Relaxed structures from a DFT study of AlHCl adsorbed on Rh(111)

They can include metastable forms and reference structures, such as a clean host or a free molecule. Learned potentials proposed many of the starting structures, and made any amorphous part.

A slab (AlClHRh64), relaxed in rev-vdW-DF2 with the first 32 atoms held:
67
Lattice="10.7803 0 0 -5.3901 9.336 0 0 0 22.5" pbc="T T F"
Rh 0 1.556 6
Rh 2.695 1.556 6
Rh 5.39 1.556 6
Rh 8.085 1.556 6
Rh -1.347 3.89 6
Rh 1.347 3.89 6
Rh 4.043 3.89 6
Rh 6.738 3.89 6
Rh -2.695 6.224 6
Rh 0 6.224 6
Rh 2.695 6.224 6
Rh 5.39 6.224 6
Rh -4.043 8.558 6
Rh -1.348 8.558 6
Rh 1.348 8.558 6
Rh 4.043 8.558 6
Rh 1.347 0.778 8.2
Rh 4.043 0.778 8.2
Rh 6.738 0.778 8.2
Rh 9.433 0.778 8.2
Rh 0 3.112 8.2
Rh 2.695 3.112 8.2
Rh 5.39 3.112 8.2
Rh 8.085 3.112 8.2
Rh -1.347 5.446 8.2
Rh 1.347 5.446 8.2
Rh 4.043 5.446 8.2
Rh 6.738 5.446 8.2
Rh -2.695 7.78 8.2
Rh 0 7.78 8.2
Rh 2.695 7.78 8.2
Rh 5.39 7.78 8.2
Rh 2.69 0.002 10.364
Rh 5.385 0.003 10.37
Rh 8.082 0.007 10.367
Rh 10.775 0.005 10.368
Rh 1.338 2.34 10.362
Rh 4.039 2.338 10.364
Rh 6.738 2.333 10.354
Rh -1.358 2.351 10.386
Rh -0.02 4.668 10.386
Rh 2.688 4.67 10.368
Rh 5.388 4.675 10.361
Rh 8.079 4.672 10.394
Rh -1.346 7.002 10.354
Rh 1.34 7.002 10.367
Rh 4.043 7.002 10.371
Rh 6.73 7 10.361
Rh -0.001 1.544 12.527
Rh 8.067 1.547 12.527
Rh 2.687 1.561 12.527
Rh 5.379 1.559 12.533
Rh 1.357 3.897 12.527
Rh 4.031 3.894 12.532
Rh -0.001 6.244 12.527
Rh 2.689 6.229 12.533
Rh 5.379 6.231 12.549
Rh -4.052 8.566 12.533
Rh -1.356 8.566 12.533
Rh 1.342 8.561 12.532
Rh 4.035 8.561 12.533
Rh -1.34 3.885 12.637
Rh 6.688 3.868 12.555
Rh -2.701 6.278 12.554
Al 7.52 4.994 14.593
Cl -1.328 3.876 15.072
H 6.84 5.367 15.978

A slab (AlClHRh64), relaxed in rev-vdW-DF2 with the first 32 atoms held:
67
Lattice="10.7803 0 0 -5.3901 9.336 0 0 0 22.5" pbc="T T F"
Rh 0 1.556 6
Rh 2.695 1.556 6
Rh 5.39 1.556 6
Rh 8.085 1.556 6
Rh -1.347 3.89 6
Rh 1.347 3.89 6
Rh 4.043 3.89 6
Rh 6.738 3.89 6
Rh -2.695 6.224 6
Rh 0 6.224 6
Rh 2.695 6.224 6
Rh 5.39 6.224 6
Rh -4.043 8.558 6
Rh -1.348 8.558 6
Rh 1.348 8.558 6
Rh 4.043 8.558 6
Rh 1.347 0.778 8.2
Rh 4.043 0.778 8.2
Rh 6.738 0.778 8.2
Rh 9.433 0.778 8.2
Rh 0 3.112 8.2
Rh 2.695 3.112 8.2
Rh 5.39 3.112 8.2
Rh 8.085 3.112 8.2
Rh -1.347 5.446 8.2
Rh 1.347 5.446 8.2
Rh 4.043 5.446 8.2
Rh 6.738 5.446 8.2
Rh -2.695 7.78 8.2
Rh 0 7.78 8.2
Rh 2.695 7.78 8.2
Rh 5.39 7.78 8.2
Rh 2.692 0.003 10.364
Rh 5.394 0.005 10.365
Rh 8.075 0.013 10.377
Rh 10.771 0.005 10.364
Rh 1.338 2.335 10.371
Rh 4.044 2.34 10.36
Rh 6.732 2.337 10.391
Rh 9.417 2.336 10.377
Rh -0.01 4.666 10.371
Rh 2.696 4.667 10.372
Rh 5.386 4.663 10.36
Rh 8.083 4.662 10.365
Rh -1.352 7.005 10.368
Rh 1.345 7.011 10.371
Rh 4.037 7.009 10.371
Rh 6.733 7.003 10.364
Rh 0.018 1.563 12.534
Rh 2.69 1.559 12.531
Rh -1.344 3.909 12.535
Rh 1.341 3.895 12.534
Rh 4.028 3.898 12.538
Rh -2.701 6.234 12.534
Rh -0.004 6.226 12.531
Rh 2.687 6.227 12.534
Rh 5.385 6.227 12.531
Rh 1.333 8.545 12.536
Rh 4.045 8.538 12.534
Rh -4.047 8.56 12.527
Rh -1.359 8.559 12.534
Rh 5.332 1.534 12.564
Rh 6.728 3.951 12.566
Rh 8.136 1.526 12.655
H 8.499 1.322 14.207
Al 6.708 2.348 14.441
Cl 6.572 2.418 16.532

A slab (AlClHRh64), relaxed in rev-vdW-DF2 with the first 32 atoms held:
67
Lattice="10.7803 0 0 -5.3901 9.336 0 0 0 22.5" pbc="T T F"
Rh 0 1.556 6
Rh 2.695 1.556 6
Rh 5.39 1.556 6
Rh 8.085 1.556 6
Rh -1.347 3.89 6
Rh 1.347 3.89 6
Rh 4.043 3.89 6
Rh 6.738 3.89 6
Rh -2.695 6.224 6
Rh 0 6.224 6
Rh 2.695 6.224 6
Rh 5.39 6.224 6
Rh -4.043 8.558 6
Rh -1.348 8.558 6
Rh 1.348 8.558 6
Rh 4.043 8.558 6
Rh 1.347 0.778 8.2
Rh 4.043 0.778 8.2
Rh 6.738 0.778 8.2
Rh 9.433 0.778 8.2
Rh 0 3.112 8.2
Rh 2.695 3.112 8.2
Rh 5.39 3.112 8.2
Rh 8.085 3.112 8.2
Rh -1.347 5.446 8.2
Rh 1.347 5.446 8.2
Rh 4.043 5.446 8.2
Rh 6.738 5.446 8.2
Rh -2.695 7.78 8.2
Rh 0 7.78 8.2
Rh 2.695 7.78 8.2
Rh 5.39 7.78 8.2
Rh 5.387 0.008 10.363
Rh 10.77 0.005 10.361
Rh -1.335 2.326 10.371
Rh 1.336 2.333 10.378
Rh 4.04 2.332 10.367
Rh 6.733 2.331 10.353
Rh -0.004 4.67 10.366
Rh 2.689 4.676 10.367
Rh 5.386 4.677 10.362
Rh 8.08 4.669 10.363
Rh -4.049 7.015 10.374
Rh -1.352 7.005 10.361
Rh 1.348 6.998 10.351
Rh 4.03 7.022 10.384
Rh -2.705 9.332 10.375
Rh 2.697 9.335 10.398
Rh 2.718 1.574 12.521
Rh 5.381 1.565 12.543
Rh -1.359 3.909 12.533
Rh 1.344 3.904 12.53
Rh 4.037 3.897 12.528
Rh 6.724 3.901 12.528
Rh -2.697 6.219 12.526
Rh -0.012 6.221 12.532
Rh 2.677 6.215 12.533
Rh 5.377 6.202 12.523
Rh 1.276 8.518 12.539
Rh -1.355 8.556 12.53
Rh -0.007 1.588 12.573
Rh 8.063 1.633 12.554
Rh -4.025 8.545 12.571
Rh 4.03 8.55 12.668
Cl 0.134 0.006 14.477
Al 7.731 0.143 14.458
H 7.782 0.157 16.046

A slab (AlClHRh64), relaxed in rev-vdW-DF2 with the first 32 atoms held:
67
Lattice="10.7803 0 0 -5.3901 9.336 0 0 0 22.5" pbc="T T F"
Rh 0 1.556 6
Rh 2.695 1.556 6
Rh 5.39 1.556 6
Rh 8.085 1.556 6
Rh -1.347 3.89 6
Rh 1.347 3.89 6
Rh 4.043 3.89 6
Rh 6.738 3.89 6
Rh -2.695 6.224 6
Rh 0 6.224 6
Rh 2.695 6.224 6
Rh 5.39 6.224 6
Rh -4.043 8.558 6
Rh -1.348 8.558 6
Rh 1.348 8.558 6
Rh 4.043 8.558 6
Rh 1.347 0.778 8.2
Rh 4.043 0.778 8.2
Rh 6.738 0.778 8.2
Rh 9.433 0.778 8.2
Rh 0 3.112 8.2
Rh 2.695 3.112 8.2
Rh 5.39 3.112 8.2
Rh 8.085 3.112 8.2
Rh -1.347 5.446 8.2
Rh 1.347 5.446 8.2
Rh 4.043 5.446 8.2
Rh 6.738 5.446 8.2
Rh -2.695 7.78 8.2
Rh 0 7.78 8.2
Rh 2.695 7.78 8.2
Rh 5.39 7.78 8.2
Rh 2.697 0.005 10.368
Rh 5.391 0.011 10.385
Rh 8.071 0.008 10.375
Rh 10.769 0.004 10.368
Rh -1.35 2.341 10.35
Rh 1.346 2.336 10.371
Rh 4.039 2.336 10.368
Rh 6.729 2.328 10.385
Rh -0.007 4.672 10.37
Rh 2.693 4.669 10.371
Rh 5.387 4.664 10.368
Rh 8.074 4.664 10.369
Rh -1.35 7.014 10.369
Rh 1.341 7.002 10.351
Rh 4.033 7.01 10.369
Rh 6.73 7.006 10.364
Rh -0.014 1.563 12.53
Rh 2.661 1.562 12.534
Rh -1.356 3.896 12.53
Rh 1.331 3.9 12.533
Rh 4.02 3.917 12.534
Rh 6.732 3.915 12.541
Rh -2.706 6.231 12.528
Rh -0.01 6.229 12.53
Rh 2.682 6.233 12.53
Rh 5.381 6.232 12.529
Rh -4.054 8.562 12.529
Rh -1.372 8.55 12.54
Rh 4.037 8.561 12.548
Rh 8.111 1.576 12.564
Rh 1.343 8.527 12.566
Rh 5.332 1.59 12.662
H 4.94 1.81 14.205
Al 6.742 0.778 14.465
Cl 6.862 0.723 16.556

A slab (AlClHRh64), relaxed in rev-vdW-DF2 with the first 32 atoms held:
67
Lattice="10.7803 0 0 -5.3901 9.336 0 0 0 22.5" pbc="T T F"
Rh 0 1.556 6
Rh 2.695 1.556 6
Rh 5.39 1.556 6
Rh 8.085 1.556 6
Rh -1.347 3.89 6
Rh 1.347 3.89 6
Rh 4.043 3.89 6
Rh 6.738 3.89 6
Rh -2.695 6.224 6
Rh 0 6.224 6
Rh 2.695 6.224 6
Rh 5.39 6.224 6
Rh -4.043 8.558 6
Rh -1.348 8.558 6
Rh 1.348 8.558 6
Rh 4.043 8.558 6
Rh 1.347 0.778 8.2
Rh 4.043 0.778 8.2
Rh 6.738 0.778 8.2
Rh 9.433 0.778 8.2
Rh 0 3.112 8.2
Rh 2.695 3.112 8.2
Rh 5.39 3.112 8.2
Rh 8.085 3.112 8.2
Rh -1.347 5.446 8.2
Rh 1.347 5.446 8.2
Rh 4.043 5.446 8.2
Rh 6.738 5.446 8.2
Rh -2.695 7.78 8.2
Rh 0 7.78 8.2
Rh 2.695 7.78 8.2
Rh 5.39 7.78 8.2
Rh 8.076 0.004 10.37
Rh 10.777 0.001 10.372
Rh 1.345 2.336 10.365
Rh 4.056 2.324 10.389
Rh 6.734 2.334 10.37
Rh 9.416 2.333 10.398
Rh -2.693 4.67 10.363
Rh -0.01 4.668 10.356
Rh 2.69 4.671 10.361
Rh 5.39 4.672 10.363
Rh -4.043 7.009 10.36
Rh -1.352 7.006 10.387
Rh 1.341 7.028 10.389
Rh 4.037 7.008 10.368
Rh -2.703 9.332 10.357
Rh -0.002 9.334 10.369
Rh 0.009 1.564 12.533
Rh 2.678 1.561 12.532
Rh -1.346 3.896 12.537
Rh 1.342 3.889 12.532
Rh 4.028 3.905 12.526
Rh 6.725 3.927 12.531
Rh 2.696 6.217 12.533
Rh 5.381 6.226 12.532
Rh 4.067 8.54 12.531
Rh -4.056 8.569 12.536
Rh 5.342 1.586 12.574
Rh 8.123 1.581 12.566
Rh -2.747 6.205 12.564
Rh 0.041 6.188 12.559
Rh 1.351 8.524 12.574
Rh -1.382 8.59 12.561
Cl 6.746 0.819 14.402
Al -1.352 6.973 14.439
H -1.328 7.002 16.029

A slab (AlClHRh64), relaxed in rev-vdW-DF2 with the first 32 atoms held:
67
Lattice="10.7803 0 0 -5.3901 9.336 0 0 0 22.5" pbc="T T F"
Rh 0 1.556 6
Rh 2.695 1.556 6
Rh 5.39 1.556 6
Rh 8.085 1.556 6
Rh -1.347 3.89 6
Rh 1.347 3.89 6
Rh 4.043 3.89 6
Rh 6.738 3.89 6
Rh -2.695 6.224 6
Rh 0 6.224 6
Rh 2.695 6.224 6
Rh 5.39 6.224 6
Rh -4.043 8.558 6
Rh -1.348 8.558 6
Rh 1.348 8.558 6
Rh 4.043 8.558 6
Rh 1.347 0.778 8.2
Rh 4.043 0.778 8.2
Rh 6.738 0.778 8.2
Rh 9.433 0.778 8.2
Rh 0 3.112 8.2
Rh 2.695 3.112 8.2
Rh 5.39 3.112 8.2
Rh 8.085 3.112 8.2
Rh -1.347 5.446 8.2
Rh 1.347 5.446 8.2
Rh 4.043 5.446 8.2
Rh 6.738 5.446 8.2
Rh -2.695 7.78 8.2
Rh 0 7.78 8.2
Rh 2.695 7.78 8.2
Rh 5.39 7.78 8.2
Rh 2.694 0 10.371
Rh 5.395 0.002 10.377
Rh 8.078 0.002 10.392
Rh 10.77 0.007 10.359
Rh 1.336 2.333 10.371
Rh 4.042 2.332 10.371
Rh 6.73 2.328 10.363
Rh 9.428 2.329 10.362
Rh -0.007 4.675 10.37
Rh 2.687 4.678 10.372
Rh 5.384 4.671 10.369
Rh 8.078 4.668 10.365
Rh -1.35 7.006 10.364
Rh 1.348 7.015 10.38
Rh 4.028 7.007 10.362
Rh 6.729 7.005 10.365
Rh -0.006 1.562 12.539
Rh 2.678 1.561 12.533
Rh 5.362 1.579 12.537
Rh -1.36 3.892 12.533
Rh 1.339 3.89 12.532
Rh 4.032 3.896 12.533
Rh 6.728 3.898 12.533
Rh -2.707 6.226 12.526
Rh -0.021 6.208 12.532
Rh 2.693 6.21 12.538
Rh 5.381 6.223 12.534
Rh -4.054 8.563 12.532
Rh -1.383 8.562 12.534
Rh 8.072 1.614 12.564
Rh 4.086 8.531 12.563
Rh 1.283 8.534 12.65
H 0.893 8.359 14.2
Al 8.104 0.007 14.44
Cl 8.229 0.078 16.531
